Relaxed structures from a DFT study of interstitial Mg at the threading edge (a-type) dislocation in GaN (P63mc)

They can include metastable forms and reference structures, such as a clean host or a free molecule. Learned potentials proposed many of the starting structures, and made any amorphous part.

The defect in the dipole's cell (Ga340MgN340, charge -2), relaxed in r2SCAN:
681
Lattice="27.1054 0 -0.0001 1.511 27.6512 -0.0001 0 0 10.3674" pbc="T T T"
Ga 19.522 1.545 0
Ga 16.188 1.609 -0.001
Ga 22.863 1.603 -0.001
Ga 12.818 1.772 -0.001
Ga 26.251 1.761 0
Ga 2.558 1.946 0
Ga 9.425 1.955 -0.001
Ga 4.121 4.738 0.001
Ga 7.867 4.754 0.001
Ga 19.523 7.014 0
Ga 17.977 9.811 0.002
Ga 21.073 9.781 0.002
Ga 14.91 9.937 0.003
Ga 24.161 9.857 0.002
Ga 27.195 10.041 0.003
Ga 11.896 10.124 0.003
Ga 8.969 10.41 -0.001
Ga 19.522 12.559 0
Ga 22.575 12.582 0
Ga 16.49 12.682 0.002
Ga 25.594 12.757 0.001
Ga 13.497 12.886 0.002
Ga 1.448 13.049 0.001
Ga 10.525 13.116 0.003
Ga 4.454 13.259 0.003
Ga 7.515 13.28 0.003
Ga 12.069 15.854 0.003
Ga 2.905 15.965 0.004
Ga 5.972 16.049 0.005
Ga 9.043 16.008 0.006
Ga 13.655 18.599 0.002
Ga 1.312 18.679 0.002
Ga 10.602 18.745 0.005
Ga 4.396 18.794 0.005
Ga 7.506 18.814 0.006
Ga 15.365 21.314 0.007
Ga 26.703 21.365 0.007
Ga 2.734 21.503 0.003
Ga 12.255 21.461 0.004
Ga 5.912 21.567 0.004
Ga 9.094 21.551 0.004
Ga 21.044 23.754 0.025
Ga 17.479 23.896 0.004
Ga 24.6 23.924 0.004
Ga 14.1 24.1 0.001
Ga 27.993 24.128 0.001
Ga 10.787 24.244 0.001
Ga 4.217 24.262 0.001
Ga 7.506 24.3 0.001
Ga 19.333 26.489 0.002
Ga 22.737 26.495 0.002
Ga 15.928 26.665 0.002
Ga 26.156 26.675 0.002
Ga 2.456 26.86 0.001
Ga 12.541 26.853 0.001
Ga 5.839 27.01 -0.001
Ga 9.171 27.007 -0.001
N 17.978 9.819 1.947
N 21.077 9.786 1.946
N 24.168 9.864 1.946
N 14.906 9.952 1.95
N 11.878 10.142 1.948
N 27.21 10.055 1.945
N 3.036 10.374 1.927
N 8.943 10.415 1.928
N 5.989 10.648 1.905
N 19.525 12.567 1.935
N 22.572 12.589 1.935
N 16.5 12.701 1.943
N 25.583 12.775 1.941
N 13.506 12.909 1.947
N 1.438 13.062 1.939
N 10.531 13.13 1.942
N 4.439 13.289 1.933
N 7.527 13.309 1.934
N 21.036 15.3 1.907
N 18.039 15.426 1.932
N 24.028 15.473 1.931
N 15.073 15.674 1.943
N 26.982 15.775 1.94
N 12.08 15.872 1.945
N 2.892 15.984 1.942
N 9.055 16.026 1.945
N 5.972 16.063 1.944
N 19.57 18.1 1.908
N 22.487 18.121 1.906
N 16.67 18.429 1.931
N 25.385 18.491 1.929
N 13.663 18.616 1.945
N 1.305 18.692 1.944
N 4.394 18.8 1.948
N 7.509 18.82 1.95
N 10.61 18.755 1.949
N 18.503 21.145 1.945
N 23.548 21.171 1.945
N 19.522 1.527 1.965
N 16.191 1.587 1.966
N 22.861 1.576 1.965
N 26.255 1.735 1.964
N 12.815 1.752 1.964
N 2.563 1.922 1.966
N 9.42 1.934 1.967
N 5.995 2.099 1.973
N 17.884 4.279 1.961
N 21.164 4.266 1.96
N 24.471 4.341 1.961
N 14.589 4.374 1.962
N 0.729 4.503 1.963
N 11.245 4.54 1.964
N 4.166 4.715 1.972
N 7.821 4.733 1.972
N 19.525 7.013 1.955
N 22.731 7.036 1.955
N 16.326 7.076 1.956
N 13.123 7.213 1.957
N 25.952 7.15 1.956
N 2.091 7.365 1.954
N 9.894 7.415 1.955
N 5.212 7.798 1.955
N 6.78 7.808 1.955
N 15.426 21.304 1.961
N 26.643 21.35 1.96
N 2.716 21.492 1.956
N 9.1 21.544 1.956
N 12.276 21.455 1.956
N 5.91 21.558 1.956
N 21.034 23.617 1.989
N 17.472 23.888 1.968
N 24.601 23.906 1.968
N 14.104 24.073 1.962
N 27.989 24.095 1.961
N 4.215 24.237 1.961
N 10.791 24.223 1.961
N 7.507 24.281 1.961
N 19.345 26.451 1.972
N 22.723 26.453 1.972
N 15.927 26.641 1.966
N 26.157 26.644 1.966
N 2.456 26.828 1.964
N 12.543 26.825 1.964
N 5.836 26.982 1.966
N 9.176 26.981 1.966
Ga 22.182 19.948 2.449
Ga 19.871 19.927 2.451
Ga 17.849 0.665 2.593
Ga 21.196 0.665 2.593
Ga 14.468 0.828 2.593
Ga 24.591 0.828 2.593
Ga 0.893 1.012 2.594
Ga 11.081 1.012 2.594
Ga 4.31 1.184 2.591
Ga 7.679 1.184 2.591
Ga 16.219 3.434 2.592
Ga 19.521 3.374 2.593
Ga 22.83 3.421 2.592
Ga 12.883 3.59 2.593
Ga 26.185 3.57 2.593
Ga 2.482 3.759 2.597
Ga 9.5 3.774 2.596
Ga 5.995 3.975 2.598
Ga 17.911 6.12 2.593
Ga 21.134 6.106 2.593
Ga 14.689 6.215 2.593
Ga 24.371 6.178 2.593
Ga 0.526 6.335 2.592
Ga 11.452 6.377 2.592
Ga 3.816 6.532 2.594
Ga 8.177 6.553 2.595
Ga 16.404 8.915 2.596
Ga 19.52 8.85 2.595
Ga 22.648 8.872 2.595
Ga 25.754 8.983 2.597
Ga 13.325 9.053 2.598
Ga 1.698 9.186 2.599
Ga 10.292 9.242 2.599
Ga 4.611 9.551 2.594
Ga 7.378 9.566 2.593
Ga 21.057 11.616 2.592
Ga 17.981 11.652 2.594
Ga 24.129 11.696 2.594
Ga 14.944 11.795 2.596
Ga 27.151 11.895 2.595
Ga 11.945 11.991 2.595
Ga 3.008 12.193 2.595
Ga 8.972 12.234 2.596
Ga 5.988 12.402 2.596
Ga 19.513 14.387 2.585
Ga 22.572 14.409 2.585
Ga 16.494 14.536 2.592
Ga 25.585 14.608 2.591
Ga 13.518 14.757 2.593
Ga 1.443 14.893 2.594
Ga 10.525 14.961 2.596
Ga 4.45 15.092 2.598
Ga 7.507 15.113 2.598
Ga 21.036 17.093 2.566
Ga 18.045 17.251 2.58
Ga 24.023 17.297 2.579
Ga 15.112 17.523 2.588
Ga 26.953 17.614 2.588
Ga 12.1 17.711 2.595
Ga 2.874 17.808 2.596
Ga 5.956 17.885 2.597
Ga 9.046 17.85 2.597
Ga 16.91 20.25 2.608
Ga 25.152 20.305 2.607
Ga 13.808 20.45 2.597
Ga 1.165 20.517 2.597
Ga 4.329 20.629 2.596
Ga 10.667 20.588 2.595
Ga 7.503 20.651 2.595
Ga 19.106 22.909 2.59
Ga 22.959 22.932 2.591
Ga 15.724 23.125 2.588
Ga 26.356 23.165 2.589
Ga 2.585 23.322 2.591
Ga 12.41 23.287 2.59
Ga 5.872 23.394 2.592
Ga 9.136 23.381 2.592
Ga 21.033 25.535 2.602
Ga 17.585 25.719 2.595
Ga 24.489 25.734 2.595
Ga 14.192 25.905 2.593
Ga 27.901 25.924 2.594
Ga 4.176 26.076 2.592
Ga 7.506 26.125 2.591
Ga 10.829 26.064 2.592
N 17.914 6.127 4.547
N 21.128 6.115 4.547
N 14.713 6.218 4.546
N 24.347 6.186 4.545
N 0.445 6.33 4.542
N 11.536 6.367 4.543
N 3.559 6.496 4.523
N 8.439 6.515 4.524
N 19.517 8.846 4.54
N 16.406 8.907 4.54
N 22.642 8.867 4.539
N 13.343 9.041 4.54
N 25.738 8.974 4.537
N 1.66 9.17 4.534
N 10.334 9.222 4.536
N 4.539 9.539 4.505
N 7.453 9.555 4.506
N 17.97 11.635 4.533
N 21.056 11.601 4.532
N 24.137 11.679 4.532
N 14.938 11.78 4.537
N 27.157 11.882 4.535
N 11.941 11.972 4.539
N 3.005 12.189 4.526
N 8.978 12.229 4.528
N 5.99 12.367 4.516
N 19.502 14.357 4.518
N 22.586 14.38 4.518
N 16.49 14.525 4.531
N 25.592 14.598 4.529
N 13.51 14.738 4.538
N 1.45 14.883 4.532
N 10.518 14.949 4.536
N 4.457 15.075 4.531
N 7.5 15.096 4.532
N 21.038 17.025 4.484
N 18.075 17.248 4.509
N 23.997 17.295 4.508
N 15.13 17.507 4.534
N 26.937 17.603 4.532
N 12.105 17.698 4.541
N 2.869 17.797 4.538
N 9.043 17.839 4.541
N 5.953 17.876 4.54
N 20.236 19.871 4.463
N 21.821 19.884 4.462
N 28.213 20.513 4.549
N 4.311 20.628 4.548
N 7.501 20.649 4.548
N 10.684 20.583 4.549
N 17.845 0.692 4.56
N 21.199 0.694 4.56
N 14.468 0.852 4.557
N 24.59 0.856 4.556
N 0.891 1.039 4.557
N 11.083 1.035 4.558
N 4.314 1.215 4.561
N 7.675 1.214 4.562
N 19.521 3.393 4.554
N 22.829 3.443 4.553
N 16.219 3.453 4.554
N 12.891 3.606 4.553
N 26.176 3.591 4.553
N 2.468 3.775 4.56
N 9.515 3.787 4.561
N 5.996 4.037 4.573
N 17.089 20.238 4.551
N 24.977 20.296 4.55
N 13.868 20.441 4.55
N 19.186 22.931 4.558
N 22.884 22.954 4.558
N 15.756 23.129 4.554
N 26.326 23.173 4.553
N 2.574 23.332 4.553
N 12.42 23.294 4.553
N 5.869 23.402 4.552
N 9.137 23.388 4.552
N 21.033 25.571 4.574
N 17.593 25.736 4.562
N 24.481 25.755 4.562
N 14.196 25.923 4.557
N 27.896 25.947 4.557
N 4.177 26.099 4.556
N 7.505 26.141 4.555
N 10.826 26.084 4.557
Ga 4.884 7.713 5.09
Ga 7.11 7.728 5.09
Ga 19.522 1.545 5.183
Ga 16.189 1.607 5.183
Ga 22.861 1.6 5.183
Ga 12.819 1.77 5.184
Ga 26.249 1.758 5.184
Ga 2.557 1.943 5.183
Ga 9.426 1.952 5.183
Ga 5.995 2.131 5.18
Ga 17.884 4.288 5.182
Ga 21.162 4.277 5.182
Ga 14.596 4.383 5.181
Ga 24.463 4.354 5.181
Ga 0.708 4.512 5.179
Ga 11.266 4.545 5.178
Ga 4.121 4.737 5.184
Ga 7.868 4.753 5.185
Ga 19.523 7.014 5.183
Ga 22.718 7.038 5.183
Ga 16.337 7.074 5.183
Ga 25.907 7.149 5.181
Ga 13.17 7.207 5.181
Ga 1.944 7.353 5.182
Ga 10.044 7.399 5.182
Ga 17.976 9.811 5.186
Ga 21.073 9.78 5.185
Ga 14.912 9.942 5.186
Ga 24.162 9.857 5.186
Ga 27.192 10.046 5.186
Ga 11.897 10.127 5.187
Ga 3.012 10.373 5.183
Ga 8.969 10.411 5.183
Ga 5.99 10.571 5.172
Ga 19.519 12.554 5.185
Ga 22.578 12.577 5.185
Ga 16.496 12.695 5.185
Ga 25.587 12.769 5.184
Ga 13.5 12.892 5.186
Ga 1.444 13.055 5.185
Ga 10.527 13.119 5.187
Ga 4.452 13.261 5.187
Ga 7.515 13.281 5.187
Ga 21.037 15.274 5.183
Ga 18.051 15.429 5.179
Ga 24.019 15.476 5.179
Ga 15.073 15.66 5.184
Ga 26.985 15.765 5.184
Ga 12.076 15.858 5.188
Ga 2.899 15.969 5.188
Ga 9.045 16.01 5.19
Ga 5.97 16.051 5.189
Ga 19.645 18.11 5.164
Ga 22.416 18.131 5.165
Ga 16.717 18.407 5.189
Ga 25.341 18.472 5.189
Ga 13.687 18.6 5.189
Ga 1.283 18.68 5.189
Ga 10.615 18.744 5.19
Ga 4.385 18.794 5.189
Ga 7.506 18.814 5.19
Ga 18.824 21.104 5.18
Ga 23.234 21.13 5.178
Ga 15.538 21.29 5.178
Ga 26.536 21.34 5.178
Ga 2.677 21.494 5.184
Ga 9.109 21.547 5.186
Ga 12.315 21.452 5.185
Ga 5.899 21.563 5.186
Ga 21.033 23.683 5.191
Ga 17.508 23.889 5.191
Ga 24.566 23.911 5.191
Ga 14.125 24.082 5.185
Ga 27.968 24.109 5.185
Ga 10.798 24.236 5.184
Ga 4.207 24.253 5.184
Ga 7.506 24.295 5.185
Ga 19.341 26.482 5.186
Ga 22.725 26.486 5.186
Ga 15.934 26.66 5.187
Ga 26.149 26.668 5.187
Ga 12.547 26.845 5.185
Ga 2.45 26.852 5.185
Ga 5.837 27.005 5.183
Ga 9.173 27.002 5.183
N 19.522 1.526 7.149
N 16.192 1.586 7.149
N 22.86 1.575 7.149
N 26.254 1.734 7.148
N 12.816 1.75 7.148
N 2.563 1.921 7.15
N 17.884 4.279 7.144
N 21.164 4.266 7.144
N 24.471 4.341 7.145
N 14.589 4.373 7.145
N 0.728 4.503 7.147
N 11.245 4.539 7.148
N 19.525 7.014 7.139
N 22.731 7.036 7.139
N 16.326 7.076 7.14
N 13.123 7.213 7.141
N 25.952 7.15 7.139
N 2.091 7.365 7.137
N 9.894 7.414 7.139
N 5.212 7.798 7.138
N 6.78 7.808 7.138
N 17.978 9.82 7.131
N 21.077 9.787 7.13
N 24.168 9.865 7.13
N 14.907 9.953 7.133
N 11.878 10.142 7.131
N 27.21 10.055 7.128
N 3.036 10.374 7.111
N 8.943 10.415 7.112
N 5.989 10.648 7.088
N 19.525 12.569 7.12
N 22.572 12.591 7.12
N 16.501 12.703 7.125
N 25.583 12.776 7.122
N 13.506 12.909 7.13
N 1.438 13.062 7.123
N 10.531 13.13 7.125
N 4.439 13.289 7.117
N 7.527 13.309 7.118
N 21.036 15.305 7.105
N 18.041 15.429 7.11
N 24.026 15.476 7.108
N 15.073 15.675 7.126
N 26.982 15.776 7.123
N 12.08 15.873 7.129
N 2.892 15.985 7.125
N 9.055 16.026 7.128
N 5.972 16.064 7.127
N 19.569 18.117 7.069
N 22.488 18.139 7.07
N 16.671 18.425 7.121
N 25.384 18.487 7.12
N 13.665 18.615 7.129
N 1.303 18.691 7.127
N 4.393 18.799 7.131
N 7.509 18.82 7.133
N 10.611 18.755 7.132
N 18.56 21.128 7.091
N 23.491 21.153 7.09
N 15.437 21.306 7.117
N 26.632 21.351 7.116
N 2.711 21.492 7.132
N 9.101 21.544 7.136
N 12.281 21.454 7.132
N 5.908 21.558 7.136
N 14.107 24.071 7.144
N 27.986 24.092 7.143
N 4.214 24.236 7.143
N 10.792 24.222 7.144
N 7.507 24.281 7.144
N 2.455 26.827 7.147
N 12.543 26.824 7.147
N 5.835 26.981 7.149
N 9.176 26.98 7.149
N 9.42 1.934 7.15
N 5.995 2.099 7.156
N 4.166 4.715 7.155
N 7.821 4.733 7.156
N 21.033 23.615 7.173
N 17.482 23.875 7.156
N 24.592 23.894 7.154
N 19.345 26.45 7.157
N 22.723 26.452 7.157
N 15.929 26.637 7.151
N 26.154 26.64 7.15
Ga 21.035 17.116 7.745
Ga 16.924 20.259 7.748
Ga 25.137 20.314 7.749
Ga 17.85 0.663 7.775
Ga 21.195 0.663 7.775
Ga 14.47 0.826 7.776
Ga 24.59 0.826 7.776
Ga 0.893 1.011 7.777
Ga 11.081 1.012 7.777
Ga 4.31 1.184 7.774
Ga 7.679 1.184 7.774
Ga 16.219 3.433 7.776
Ga 19.521 3.373 7.776
Ga 22.83 3.42 7.776
Ga 12.883 3.589 7.776
Ga 26.184 3.569 7.776
Ga 2.482 3.759 7.78
Ga 9.5 3.774 7.78
Ga 5.995 3.975 7.781
Ga 17.911 6.12 7.777
Ga 21.134 6.106 7.777
Ga 14.689 6.214 7.777
Ga 24.371 6.178 7.776
Ga 0.526 6.335 7.776
Ga 11.452 6.376 7.776
Ga 3.816 6.532 7.777
Ga 8.177 6.553 7.778
Ga 16.404 8.916 7.78
Ga 19.521 8.851 7.779
Ga 22.648 8.872 7.779
Ga 25.754 8.984 7.781
Ga 13.325 9.053 7.781
Ga 1.698 9.186 7.782
Ga 10.292 9.242 7.783
Ga 4.611 9.55 7.777
Ga 7.378 9.566 7.776
Ga 21.057 11.617 7.776
Ga 17.981 11.653 7.778
Ga 24.129 11.697 7.778
Ga 14.945 11.795 7.779
Ga 27.151 11.896 7.777
Ga 11.945 11.991 7.779
Ga 3.008 12.193 7.779
Ga 8.972 12.235 7.78
Ga 5.988 12.402 7.78
Ga 19.51 14.39 7.772
Ga 22.575 14.412 7.772
Ga 16.496 14.538 7.774
Ga 25.583 14.61 7.773
Ga 13.518 14.757 7.777
Ga 1.443 14.893 7.778
Ga 10.525 14.962 7.78
Ga 4.45 15.092 7.782
Ga 7.507 15.113 7.782
Ga 18.055 17.255 7.769
Ga 24.013 17.301 7.769
Ga 15.111 17.523 7.776
Ga 26.954 17.613 7.777
Ga 12.1 17.712 7.779
Ga 2.874 17.808 7.78
Ga 5.956 17.886 7.78
Ga 9.046 17.851 7.78
Ga 19.877 19.923 7.784
Ga 22.175 19.945 7.782
Ga 1.158 20.521 7.767
Ga 13.815 20.453 7.767
Ga 4.327 20.63 7.774
Ga 10.669 20.589 7.774
Ga 7.503 20.651 7.776
Ga 19.124 22.881 7.781
Ga 22.943 22.906 7.779
Ga 15.726 23.119 7.77
Ga 26.355 23.16 7.77
Ga 2.585 23.32 7.772
Ga 12.41 23.286 7.772
Ga 5.871 23.393 7.774
Ga 9.136 23.38 7.774
Ga 21.033 25.523 7.762
Ga 17.589 25.709 7.775
Ga 24.486 25.725 7.774
Ga 14.193 25.903 7.774
Ga 27.9 25.922 7.774
Ga 4.176 26.076 7.774
Ga 7.506 26.124 7.774
Ga 10.829 26.064 7.774
N 17.844 0.693 9.743
N 21.201 0.697 9.743
N 14.467 0.855 9.74
N 24.592 0.861 9.739
N 0.893 1.045 9.74
N 11.08 1.04 9.741
N 4.315 1.219 9.745
N 7.674 1.217 9.745
N 19.521 3.393 9.737
N 22.829 3.445 9.737
N 16.219 3.454 9.737
N 12.891 3.607 9.737
N 26.176 3.593 9.736
N 2.468 3.777 9.743
N 9.514 3.788 9.744
N 17.915 6.127 9.731
N 21.128 6.115 9.73
N 14.713 6.218 9.729
N 24.346 6.186 9.729
N 0.445 6.33 9.726
N 11.536 6.366 9.726
N 3.56 6.496 9.706
N 8.439 6.515 9.707
N 19.518 8.846 9.723
N 16.407 8.906 9.724
N 22.641 8.867 9.722
N 13.341 9.037 9.723
N 25.738 8.973 9.721
N 1.662 9.167 9.717
N 10.333 9.221 9.719
N 4.54 9.537 9.689
N 7.453 9.553 9.689
N 17.972 11.635 9.718
N 21.056 11.602 9.715
N 24.136 11.68 9.716
N 14.932 11.771 9.72
N 27.163 11.873 9.718
N 11.937 11.968 9.722
N 3.008 12.185 9.71
N 8.977 12.227 9.711
N 5.991 12.364 9.699
N 19.503 14.365 9.704
N 22.585 14.387 9.704
N 16.471 14.502 9.712
N 25.61 14.576 9.711
N 13.498 14.728 9.721
N 1.461 14.873 9.715
N 10.513 14.945 9.72
N 4.462 15.071 9.715
N 7.499 15.092 9.716
N 21.037 17.083 9.671
N 18.012 17.196 9.695
N 24.057 17.245 9.695
N 15.083 17.488 9.718
N 26.982 17.584 9.716
N 12.082 17.691 9.723
N 2.89 17.79 9.721
N 9.036 17.835 9.723
N 5.959 17.873 9.723
N 19.558 19.83 9.689
N 22.495 19.863 9.69
N 16.766 20.233 9.695
N 25.292 20.297 9.695
N 13.758 20.441 9.723
N 1.212 20.513 9.721
N 4.343 20.627 9.727
N 7.5 20.648 9.729
N 10.648 20.582 9.728
N 15.712 23.139 9.742
N 26.371 23.186 9.74
N 2.594 23.34 9.736
N 12.4 23.301 9.737
N 5.874 23.406 9.735
N 9.132 23.391 9.735
N 21.035 25.585 9.745
N 17.587 25.737 9.743
N 24.49 25.76 9.742
N 14.187 25.935 9.739
N 27.906 25.96 9.738
N 4.182 26.106 9.739
N 7.505 26.146 9.739
N 10.822 26.09 9.74
N 5.996 4.039 9.756
N 19.135 22.865 9.762
N 22.942 22.903 9.759
Ga 4.885 7.712 10.273
Ga 7.11 7.727 10.274
Ga 21.037 15.307 10.35
Ga 19.567 18.097 10.348
Ga 22.489 18.125 10.346
Ga 5.995 2.133 10.364
Ga 17.884 4.288 10.366
Ga 21.162 4.278 10.366
Ga 14.595 4.383 10.364
Ga 24.463 4.355 10.364
Ga 0.708 4.513 10.362
Ga 11.265 4.545 10.362
Ga 22.717 7.038 10.366
Ga 16.338 7.074 10.366
Ga 25.907 7.149 10.365
Ga 13.169 7.206 10.364
Ga 1.944 7.352 10.365
Ga 10.044 7.398 10.366
Ga 3.013 10.37 10.366
Ga 5.99 10.57 10.355
Ga 18.027 15.405 10.365
Ga 24.042 15.454 10.365
Ga 15.06 15.648 10.366
Ga 26.997 15.754 10.365
Ga 16.664 18.394 10.353
Ga 25.391 18.462 10.352
Mg 21.013 20.962 10.354
Ga 18.36 21.076 10.358
Ga 23.686 21.116 10.357
